Relaxed point defects in Ag2Ga2SeS3 (C2)

Each is one defect in a periodic cell, named by the atoms that it adds and removes. Nearby atoms may have rearranged, and its site needn't be the most stable one. Unless it was free, the lattice is the bulk crystal's, which may come from another functional.

P in place of one S atom (Ag12Ga12PS17Se6, charge +1), loosely relaxed in r2SCAN:
48
Lattice="3.2289 -8.6473 5.1321 3.2289 8.6473 5.1321 -5.5389 0 10.3587" pbc="T T T"
Ga 0.786 2.632 2.41
S 1.13 -1.49 3.587
S 1.139 4.292 3.846
Ag -0.685 -0.43 4.834
Se 2.739 -4.975 5.523
Ag 1.094 -2.798 5.727
Ag 1.324 2.8 5.932
S -0.622 1.341 6.616
P 1.899 -6.656 7.004
Ga 3.636 -0.179 7.065
Ga 3.71 5.667 7.09
S 1.788 -1.352 7.685
S 1.86 4.508 7.744
Ga 0.04 -5.727 8.162
Ga -0.029 -0.101 8.328
Ga -0.01 5.69 8.317
S -1.761 -1.5 8.828
S 4.18 1.227 8.756
S -1.733 4.218 8.761
Ag 2.373 -2.895 9.589
Ag 2.393 2.84 9.558
Ag -3.521 0.111 9.751
Se 0.424 -4.56 10.24
Se 0.439 1.213 10.269
Se 0.253 7.039 10.303
Ag -1.533 -2.901 10.949
Ag 4.534 -0.056 11.003
Ag -1.371 3.056 10.955
S 2.666 -1.548 11.733
S 2.475 4.334 11.677
S -3.113 1.401 11.898
Ga 0.858 -5.87 12.205
Ga 0.979 -0.074 12.213
Ga 0.815 5.752 12.267
S -0.836 -1.347 12.852
S -0.964 -7.055 12.957
S -0.904 4.442 12.999
Ga -2.613 -0.111 13.539
Ga -2.887 -5.975 13.589
Ga -2.693 5.691 13.612
S 1.631 1.382 13.855
Ag 0.006 -2.629 14.813
Ag -0.177 2.854 14.906
Se -2.228 1.197 15.496
Se -2.213 7.033 15.525
Ag 1.53 0.172 16.113
S -0.151 -1.6 17.017
S -0.102 4.213 17.087

P in place of one S atom (Ag24Ga24PS35Se12, charge -1), relaxed in r2SCAN:
96
Lattice="-8.7678 8.6473 5.2265 8.7678 8.6473 -5.2265 -6.4578 5.7649 -10.2643" pbc="T T T"
Ga -0.93 11.425 -12.268
Ga -0.93 17.183 -12.263
S -2.63 9.98 -11.778
S 3.392 12.85 -11.834
S -2.665 15.748 -11.792
Ag 1.55 14.418 -11.046
Ag -4.515 11.486 -10.943
Ag -4.489 17.311 -10.942
Se -0.442 12.757 -10.322
Ag 3.567 11.532 -9.673
Ag -2.47 8.635 -9.571
Ag -2.435 14.394 -9.627
P -4.214 7.112 -8.897
S 1.721 9.996 -8.811
S -4.282 12.862 -8.779
S -4.28 18.645 -8.779
Ga -5.927 8.477 -8.344
Ga 0.004 11.454 -8.35
Ga -5.998 14.303 -8.308
Ga -6.001 20.098 -8.292
S -7.864 7.371 -7.671
S -1.822 10.26 -7.706
S -7.853 13.118 -7.674
S -1.839 15.992 -7.729
S -7.847 18.876 -7.678
Ga -3.695 5.721 -7.19
Ga 2.3 8.546 -7.129
Ga -3.71 11.407 -7.085
Ga 2.321 14.331 -7.147
Ga -3.685 17.201 -7.1
Ga -9.699 14.321 -7.022
S 0.59 7.105 -6.664
S 6.596 9.981 -6.714
S 0.608 12.889 -6.661
S -5.444 10.006 -6.638
S -11.429 12.879 -6.576
S -5.397 15.751 -6.626
Ag 4.759 11.529 -5.86
Ag -1.289 8.627 -5.825
Ag -7.261 11.537 -5.766
Ag -1.254 14.412 -5.823
Ag -7.23 17.313 -5.77
Ag -13.246 14.451 -5.676
Se 2.774 9.864 -5.174
Se -3.234 6.952 -5.13
Se -9.251 9.871 -5.082
Se -3.224 12.745 -5.138
Se -9.187 15.633 -5.083
Se -3.227 18.502 -5.131
Ag 0.788 5.755 -4.495
Ag -5.184 8.639 -4.498
Ag 6.815 8.655 -4.521
Ag 0.792 11.524 -4.499
Ag -5.197 14.409 -4.451
Ag -11.202 11.574 -4.377
S 4.949 7.112 -3.688
S -1.051 9.983 -3.651
S -1.055 4.222 -3.638
S -7.042 7.105 -3.621
S -7.036 12.871 -3.595
S -1.063 15.737 -3.64
Ga -2.767 5.677 -3.179
Ga 3.22 8.54 -3.216
Ga -2.776 11.421 -3.184
Ga -2.769 17.193 -3.17
Ga -8.758 8.545 -3.143
Ga -8.777 14.298 -3.125
S 1.378 7.335 -2.582
S -4.618 10.214 -2.557
S 1.375 13.109 -2.596
S -4.609 4.464 -2.531
S -10.579 13.091 -2.453
S -4.619 15.992 -2.541
Ga -0.468 8.545 -1.957
Ga -0.453 2.802 -1.937
Ga -6.455 11.426 -1.915
Ga -0.481 14.293 -1.947
S -2.182 7.113 -1.476
S -2.2 12.849 -1.487
S -8.166 9.974 -1.448
Ag -4.013 8.668 -0.63
Ag -10.003 11.512 -0.563
Ag -4.021 14.419 -0.631
Se -0.052 4.115 0.011
Se -5.991 6.99 0.047
Se -0.002 9.864 0.001
Se -5.994 12.744 0.046
Se -0.014 15.609 -0.013
Ag -2.002 5.768 0.702
Ag -7.989 8.63 0.726
Ag -1.983 11.523 0.691
S -3.841 4.215 1.54
S -3.831 9.993 1.549
Ga -5.542 5.669 2.009
Ga -5.553 11.434 2.022
S -7.405 10.23 2.604

P in place of one S atom (Ag24Ga24PS35Se12, atomic moments summing to 0.6 μB), relaxed in r2SCAN:
96
Lattice="-8.7678 8.6473 5.2265 8.7678 8.6473 -5.2265 -6.4578 5.7649 -10.2643" pbc="T T T"
Ga -0.912 11.447 -12.276
Ga -0.943 17.194 -12.252
S -2.624 9.994 -11.801
S 3.378 12.849 -11.811
S -2.667 15.752 -11.787
Ag 1.54 14.431 -11.018
Ag -4.511 11.491 -10.943
Ag -4.495 17.308 -10.933
Se -0.447 12.758 -10.317
Se -6.411 21.443 -10.249
Ag -2.523 8.551 -9.681
Ag 3.554 11.504 -9.646
Ag -2.448 14.393 -9.624
P -4.253 7.101 -8.826
S 1.695 9.971 -8.825
S -4.296 12.86 -8.775
S -4.27 18.653 -8.777
Ga -0.025 11.414 -8.365
Ga -5.985 8.534 -8.308
Ga -6.006 14.311 -8.308
Ga -5.982 20.094 -8.287
S -1.891 10.179 -7.786
S -7.867 7.366 -7.671
S -7.855 13.117 -7.669
S -1.846 15.989 -7.728
S -7.842 18.89 -7.705
Ga -3.682 5.664 -7.114
Ga 2.295 8.535 -7.131
Ga -3.711 11.415 -7.088
Ga 2.299 14.308 -7.138
Ga -3.691 17.198 -7.098
Ga -9.701 14.314 -7.044
S 0.576 7.103 -6.655
S 6.585 9.983 -6.705
S 0.577 12.854 -6.675
S -5.442 10.009 -6.61
S -11.435 12.89 -6.579
S -5.414 15.759 -6.624
Ag 4.749 11.534 -5.852
Ag -1.273 8.665 -5.824
Ag -1.243 14.428 -5.814
Ag -7.253 17.314 -5.794
Ag -7.265 11.557 -5.748
Ag -13.209 14.488 -5.645
Se 2.765 9.86 -5.177
Se -3.22 6.967 -5.127
Se -9.242 9.877 -5.075
Se -3.212 12.738 -5.14
Se -9.205 15.616 -5.092
Se -3.229 18.504 -5.129
Ag 0.792 5.753 -4.492
Ag -5.184 8.641 -4.464
Ag 6.784 8.652 -4.522
Ag 0.797 11.527 -4.49
Ag -5.194 14.403 -4.462
Ag -11.192 11.577 -4.398
S 4.939 7.11 -3.696
S -1.054 4.224 -3.633
S -7.043 7.106 -3.6
S -1.046 9.989 -3.644
S -7.037 12.881 -3.582
S -1.047 15.762 -3.641
Ga -2.775 5.668 -3.167
Ga 3.211 8.546 -3.215
Ga -2.758 11.437 -3.168
Ga -2.78 17.195 -3.165
Ga -8.765 8.546 -3.131
Ga -8.773 14.302 -3.117
S 1.376 7.331 -2.579
S 1.38 13.118 -2.583
S -4.621 4.46 -2.531
S -4.599 10.227 -2.541
S -10.579 13.077 -2.457
S -4.623 15.983 -2.545
Ga -0.467 8.544 -1.954
Ga -0.47 2.795 -1.94
Ga -6.447 11.426 -1.91
Ga -0.444 14.343 -1.95
S -2.195 7.119 -1.483
S -2.16 12.89 -1.48
S -8.153 9.972 -1.438
Ag -4.031 8.658 -0.621
Ag -9.989 11.501 -0.552
Ag -4.02 14.414 -0.634
Se -0.057 4.125 0.014
Se -6.003 6.979 0.049
Se -0.009 9.866 0.002
Se -5.995 12.75 0.046
Ag -2.022 5.794 0.692
Ag -7.965 8.65 0.747
Ag -1.983 11.515 0.677
S -3.834 4.222 1.545
S -3.823 9.993 1.539
Ga -5.543 5.667 2.006
Ga -5.538 11.437 2.001
S -7.384 10.244 2.637
